Relaxed crystal structures

Sr3CrO6 (Cmc21), relaxed in r2SCAN:
{"group": "Cmc2_1", "cell": {"a": 9.588, "b": 11.966, "c": 6.015}, "sites": [["Sr", "4a", 0, 0.0893, 0], ["Sr", "8b", 0.2083, 0.4004, 0.0114], ["Cr", "4a", 0, 0.3173, 0.5387], ["O", "4a", 0, 0.296, 0.2663], ["O", "4a", 0, 0.4521, 0.5975], ["O", "8b", 0.1381, 0.2625, 0.659], ["O", "8b", 0.1637, 0.0039, 0.2561]]}

Sr3MoO6 (Cmc21), no spin, relaxed in r2SCAN:
{"group": "Cmc2_1", "cell": {"a": 9.723, "b": 12.066, "c": 6.206}, "sites": [["Sr", "4a", 0, 0.085, 0], ["Sr", "8b", 0.2173, 0.398, -0.0074], ["Mo", "4a", 0, 0.3272, 0.4878], ["O", "4a", 0, 0.2866, 0.2107], ["O", "4a", 0, 0.4735, 0.5057], ["O", "8b", 0.1461, 0.2756, 0.624], ["O", "8b", 0.1628, -0.0032, 0.248]]}

Pb3CrO6 (Cmc21), relaxed in PBEsol:
{"group": "Cmc2_1", "cell": {"a": 9.311, "b": 12.172, "c": 5.986}, "sites": [["Pb", "4a", 0, 0.1, 0], ["Pb", "8b", 0.2063, 0.4057, 0.0185], ["Cr", "4a", 0, 0.307, 0.56], ["O", "4a", 0, 0.2938, 0.2895], ["O", "4a", 0, 0.4386, 0.6341], ["O", "8b", 0.1438, 0.247, 0.6689], ["O", "8b", 0.1563, 0.0054, 0.2612]]}

Mn2GaPaO6 (R3), relaxed in r2SCAN:
{"group": "R3", "cell": {"a": 5.394, "c": 14.379}, "sites": [["Ga", "3a", 0, 0, 0], ["Mn", "3a", 0, 0, 0.2113], ["Mn", "3a", 0, 0, 0.4907], ["Pa", "3a", 0, 0, 0.7071], ["O", "9b", 0.0318, 0.7046, 0.6051], ["O", "9b", 0.0164, 0.2962, 0.0981]]}
